Relaxed structures from a DFT study of the Σ75 (7-51)[11-2] symmetric tilt grain boundary in diamond-cubic Ge

They can include metastable forms and reference structures, such as a clean host or a free molecule. Learned potentials proposed many of the starting structures, and made any amorphous part.

One form of the boundary (Ge96), relaxed in r2SCAN:
96
Lattice="6.9525 0 0 -3.4762 10.035 0 0 0 31.6053" pbc="T T T"
Ge -0.612 3.227 0.528
Ge 1.713 4.001 0.677
Ge 1.705 6.449 0.976
Ge 4.005 7.303 1.15
Ge -2.955 9.69 1.725
Ge 2.856 0.401 1.916
Ge 2.873 2.787 2.481
Ge 5.175 3.638 2.65
Ge -1.785 6.085 2.949
Ge 0.543 6.847 3.102
Ge 0.543 9.23 3.717
Ge 6.308 0.067 3.858
Ge -0.631 2.447 4.478
Ge 1.72 3.169 4.622
Ge 1.716 5.608 4.857
Ge 3.989 6.507 5.058
Ge -2.947 8.908 5.636
Ge -0.636 9.627 5.852
Ge 2.879 1.965 6.484
Ge 5.167 2.89 6.633
Ge -1.802 5.348 6.86
Ge 0.566 5.994 6.944
Ge 0.565 8.367 7.576
Ge 2.796 9.386 7.718
Ge 6.285 1.69 8.508
Ge 1.724 2.281 8.675
Ge 1.695 4.714 8.714
Ge 3.877 5.773 8.902
Ge 3.158 8.022 9.686
Ge 0.68 7.973 10.009
Ge 0.466 5.627 10.577
Ge 5.215 2.32 10.73
Ge 5.16 4.766 10.694
Ge 2.852 1.63 10.884
Ge -0.519 9.304 11.641
Ge -2.751 8.333 11.855
Ge 4.09 5.964 12.515
Ge 1.75 5.225 12.601
Ge 1.765 2.779 12.815
Ge -0.554 1.939 12.924
Ge 2.957 9.596 13.56
Ge 0.63 8.847 13.781
Ge 0.589 6.442 14.366
Ge -1.689 5.563 14.586
Ge 5.263 3.12 14.811
Ge 2.923 2.368 14.968
Ge -0.534 10.03 15.583
Ge -2.842 9.194 15.713
Ge 4.088 6.808 16.331
Ge 1.764 6.034 16.479
Ge 1.771 3.587 16.779
Ge -0.528 2.733 16.953
Ge 6.432 0.345 17.527
Ge 0.621 9.634 17.719
Ge 0.603 7.248 18.283
Ge -1.698 6.397 18.453
Ge 5.261 3.95 18.752
Ge 2.933 3.188 18.904
Ge 2.933 0.805 19.52
Ge -2.832 9.968 19.661
Ge 4.107 7.588 20.281
Ge 1.756 6.866 20.425
Ge 1.76 4.427 20.66
Ge -0.513 3.528 20.861
Ge 6.423 1.127 21.438
Ge 4.112 0.408 21.654
Ge 0.598 8.07 22.286
Ge -1.691 7.145 22.436
Ge 2.91 4.041 22.747
Ge 5.278 4.687 22.662
Ge 2.911 1.668 23.379
Ge 0.68 0.649 23.521
Ge -2.809 8.345 24.311
Ge 1.781 5.321 24.516
Ge 1.752 7.754 24.477
Ge -0.4 4.262 24.705
Ge 0.319 2.013 25.489
Ge 2.796 2.062 25.812
Ge 3.011 4.408 26.38
Ge -1.684 5.269 26.497
Ge -1.738 7.715 26.532
Ge 0.625 8.405 26.686
Ge 3.995 0.731 27.444
Ge 6.228 1.702 27.658
Ge -0.614 4.071 28.318
Ge 1.727 4.811 28.404
Ge 1.711 7.256 28.618
Ge 4.031 8.096 28.727
Ge 0.519 0.439 29.363
Ge 2.846 1.188 29.583
Ge 2.887 3.593 30.168
Ge 5.165 4.472 30.388
Ge -1.787 6.915 30.613
Ge 0.553 7.667 30.77
Ge 4.01 0.005 31.386
Ge 6.318 0.841 31.516

One form of the boundary (Ge184), relaxed in r2SCAN:
184
Lattice="13.9049 0 0 -3.4762 10.035 0 0 0 30.3428" pbc="T T T"
Ge 2.326 9.604 0.419
Ge 9.274 9.659 0.454
Ge 1.15 0.431 0.601
Ge 8.108 0.376 0.566
Ge 1.152 2.852 1.04
Ge 8.135 2.793 1.058
Ge 3.492 3.591 1.196
Ge 10.437 3.658 1.22
Ge 3.473 5.964 1.801
Ge 10.405 6.037 1.801
Ge 5.806 6.739 1.964
Ge -1.182 6.863 1.969
Ge 5.814 9.168 2.281
Ge -1.164 9.287 2.38
Ge 11.554 0.03 2.525
Ge 1.162 10.029 2.516
Ge 4.651 2.404 3.022
Ge 11.599 2.449 3.042
Ge 6.97 3.168 3.219
Ge 0.005 3.29 3.195
Ge 6.96 5.547 3.844
Ge -0.053 5.669 3.822
Ge 2.319 6.363 3.964
Ge 9.26 6.421 3.966
Ge 2.321 8.789 4.257
Ge 9.261 8.86 4.255
Ge 4.671 9.524 4.355
Ge -2.386 9.768 4.431
Ge 8.184 1.876 4.94
Ge 1.203 2.136 5.005
Ge 3.547 2.842 5.192
Ge 10.389 2.854 5.171
Ge 3.482 5.209 5.879
Ge 10.348 5.219 5.87
Ge -1.265 6.14 5.979
Ge 5.844 5.901 6.07
Ge 5.851 8.366 6.147
Ge -1.329 8.578 6.228
Ge 1.019 9.158 6.27
Ge 8.122 9.284 6.32
Ge 4.743 1.459 6.832
Ge 11.607 1.655 6.896
Ge -0.07 2.723 7.041
Ge 7.22 1.454 7.138
Ge -0.09 5.075 7.888
Ge 4.446 9.204 7.907
Ge 2.302 5.682 8.071
Ge 9.255 5.682 8.12
Ge 2.275 8.117 8.057
Ge 9.227 8.117 8.134
Ge 6.862 5.075 8.303
Ge -2.507 9.204 8.284
Ge 0.267 1.454 9.053
Ge 6.882 2.723 9.151
Ge 4.655 1.655 9.295
Ge 11.695 1.459 9.359
Ge 7.972 9.158 9.921
Ge 1.169 9.284 9.872
Ge -1.101 8.366 10.044
Ge 5.623 8.578 9.963
Ge -1.108 5.901 10.121
Ge 5.687 6.14 10.212
Ge 3.396 5.219 10.322
Ge 10.435 5.209 10.312
Ge 10.499 2.842 11
Ge 3.436 2.854 11.02
Ge 8.156 2.136 11.186
Ge 1.232 1.876 11.251
Ge -2.281 9.524 11.836
Ge 4.567 9.768 11.76
Ge 9.274 8.789 11.935
Ge 2.308 8.86 11.936
Ge 2.308 6.421 12.225
Ge 9.271 6.363 12.227
Ge 0.008 5.547 12.347
Ge 6.9 5.669 12.369
Ge 0.018 3.168 12.973
Ge 6.958 3.29 12.997
Ge 4.647 2.449 13.149
Ge 11.604 2.404 13.169
Ge 4.602 0.03 13.667
Ge 8.115 10.029 13.675
Ge 5.788 9.287 13.812
Ge -1.138 9.168 13.911
Ge -1.147 6.739 14.227
Ge 5.77 6.863 14.222
Ge 3.453 6.037 14.39
Ge 10.425 5.964 14.39
Ge 10.445 3.591 14.995
Ge 3.484 3.658 14.971
Ge 1.182 2.793 15.133
Ge 8.105 2.852 15.151
Ge 1.155 0.376 15.625
Ge 8.102 0.431 15.59
Ge 2.321 9.659 15.737
Ge 9.279 9.604 15.772
Ge 2.294 7.242 16.229
Ge 9.277 7.183 16.211
Ge -0.008 6.377 16.391
Ge 6.936 6.444 16.368
Ge 0.023 3.998 16.972
Ge 6.956 4.071 16.972
Ge 11.611 3.172 17.14
Ge 4.623 3.296 17.136
Ge 4.615 0.868 17.452
Ge 11.593 0.748 17.551
Ge 9.266 0.006 17.688
Ge -1.126 10.005 17.696
Ge -1.171 7.586 18.214
Ge 5.777 7.631 18.194
Ge 10.423 6.745 18.366
Ge 3.458 6.867 18.39
Ge 10.481 4.366 18.993
Ge 3.469 4.488 19.016
Ge 1.168 3.614 19.138
Ge 8.11 3.672 19.135
Ge 1.168 1.175 19.426
Ge 8.107 1.246 19.428
Ge 5.758 0.511 19.526
Ge 12.815 0.267 19.602
Ge 2.244 8.159 20.112
Ge 9.226 7.899 20.176
Ge 0.04 7.181 20.343
Ge 6.882 7.193 20.363
Ge 0.081 4.816 21.041
Ge 6.946 4.826 21.051
Ge 11.694 3.895 21.15
Ge 4.584 4.134 21.242
Ge 4.577 1.669 21.319
Ge 9.41 0.877 21.441
Ge 11.758 1.457 21.4
Ge 2.307 0.751 21.491
Ge 5.686 8.576 22.004
Ge -1.178 8.38 22.068
Ge 10.499 7.312 22.212
Ge 3.209 8.581 22.309
Ge 5.983 0.831 23.078
Ge 10.519 4.96 23.06
Ge 8.154 1.918 23.228
Ge 8.126 4.353 23.243
Ge 1.202 1.918 23.306
Ge 1.174 4.353 23.291
Ge 12.936 0.831 23.456
Ge 3.566 4.96 23.474
Ge 10.161 8.581 24.225
Ge 3.547 7.312 24.322
Ge 5.774 8.38 24.466
Ge -1.266 8.576 24.53
Ge 9.259 0.751 25.043
Ge 2.457 0.877 25.093
Ge 4.806 1.457 25.134
Ge 11.53 1.669 25.215
Ge 11.537 4.134 25.292
Ge 4.741 3.895 25.383
Ge -0.006 4.826 25.483
Ge 7.033 4.816 25.493
Ge -0.071 7.193 26.171
Ge 6.992 7.181 26.191
Ge 2.273 7.899 26.358
Ge 9.197 8.159 26.422
Ge 5.862 0.267 26.932
Ge 12.71 0.511 27.007
Ge 1.155 1.246 27.106
Ge 8.12 1.175 27.108
Ge 8.121 3.614 27.396
Ge 1.158 3.672 27.399
Ge 3.529 4.366 27.541
Ge 10.421 4.488 27.518
Ge 10.411 6.867 28.144
Ge 3.471 6.745 28.168
Ge -1.175 7.631 28.34
Ge 5.782 7.586 28.32
Ge 2.314 0.006 28.846
Ge 5.827 10.005 28.838
Ge 4.64 0.748 28.983
Ge 11.567 0.868 29.082
Ge 4.658 3.172 29.394
Ge 11.575 3.296 29.398
Ge 6.976 3.998 29.562
Ge 0.004 4.071 29.562
Ge 6.944 6.377 30.142
Ge -0.016 6.444 30.166
Ge 2.324 7.183 30.323
Ge 9.246 7.242 30.305

The cleaved cell (Ge96, net moment 2 μB), relaxed in r2SCAN with forces of up to 0.13 eV/Å left:
96
Lattice="6.9525 0 0 -3.4762 10.035 0 0 0 44.6053" pbc="T T F"
Ge 1.497 8.334 6.732
Ge 5.548 2.284 7.311
Ge -1.52 4.828 7.459
Ge 0.524 6.207 7.524
Ge 3.357 1.57 8.23
Ge -0.528 9.136 8.313
Ge 3.81 8.402 8.368
Ge 4.124 6.079 9.127
Ge 1.839 5.178 9.303
Ge 1.711 2.745 9.631
Ge -0.653 1.945 9.751
Ge 2.901 9.577 10.345
Ge 0.565 8.805 10.558
Ge 0.627 6.401 11.105
Ge -1.682 5.6 11.257
Ge 5.223 3.167 11.604
Ge 2.905 2.373 11.793
Ge -0.591 10.014 12.352
Ge -2.901 9.192 12.495
Ge 4.082 6.796 13.062
Ge 1.767 6.01 13.247
Ge 1.723 3.573 13.591
Ge -0.58 2.745 13.747
Ge 6.366 0.345 14.3
Ge 0.567 9.624 14.495
Ge 0.571 7.23 15.038
Ge -1.724 6.379 15.207
Ge 5.203 3.941 15.545
Ge 2.887 3.171 15.711
Ge 2.872 0.782 16.303
Ge -2.894 9.96 16.437
Ge 4.061 7.57 17.035
Ge 1.717 6.846 17.19
Ge 1.688 4.408 17.449
Ge -0.575 3.506 17.653
Ge 6.358 1.102 18.221
Ge 4.052 0.382 18.438
Ge 0.542 8.039 19.052
Ge -1.742 7.117 19.202
Ge 5.196 4.66 19.439
Ge 2.836 4.009 19.534
Ge 2.838 1.628 20.164
Ge 0.611 0.601 20.303
Ge -2.873 8.295 21.083
Ge 1.692 5.281 21.301
Ge 1.689 7.714 21.253
Ge -0.484 4.216 21.485
Ge 0.238 1.962 22.272
Ge 2.71 2.026 22.597
Ge 2.928 4.374 23.163
Ge -1.768 5.227 23.276
Ge -1.799 7.673 23.309
Ge 0.561 8.37 23.465
Ge 3.92 0.701 24.225
Ge 6.147 1.661 24.447
Ge -0.685 4.037 25.095
Ge 1.643 4.789 25.188
Ge 1.653 7.234 25.406
Ge 3.972 8.062 25.514
Ge 0.457 0.409 26.144
Ge 2.776 1.168 26.366
Ge 2.82 3.579 26.941
Ge 5.091 4.451 27.163
Ge -1.828 6.892 27.403
Ge 0.502 7.655 27.572
Ge 3.95 0.002 28.172
Ge 6.259 0.815 28.3
Ge -0.662 3.209 28.892
Ge 1.647 3.999 29.055
Ge 1.671 6.441 29.387
Ge 3.971 7.277 29.557
Ge -2.999 9.669 30.112
Ge 2.794 0.408 30.31
Ge 2.813 2.806 30.858
Ge 5.121 3.618 31.01
Ge -1.788 6.057 31.35
Ge 0.524 6.852 31.536
Ge 0.486 9.247 32.107
Ge 6.275 0.026 32.254
Ge -0.652 2.421 32.811
Ge 1.663 3.224 33.001
Ge 1.711 5.657 33.343
Ge 4.024 6.45 33.493
Ge -2.996 8.853 34.046
Ge -0.66 9.629 34.26
Ge 2.741 1.998 34.852
Ge 5.105 2.795 34.973
Ge -1.719 5.228 35.297
Ge 0.565 6.133 35.474
Ge 0.25 8.454 36.237
Ge 2.866 9.184 36.291
Ge -0.2 1.619 36.373
Ge 1.874 4.88 37.14
Ge 3.919 6.256 37.077
Ge 1.989 2.337 37.292
Ge -2.062 8.383 37.873
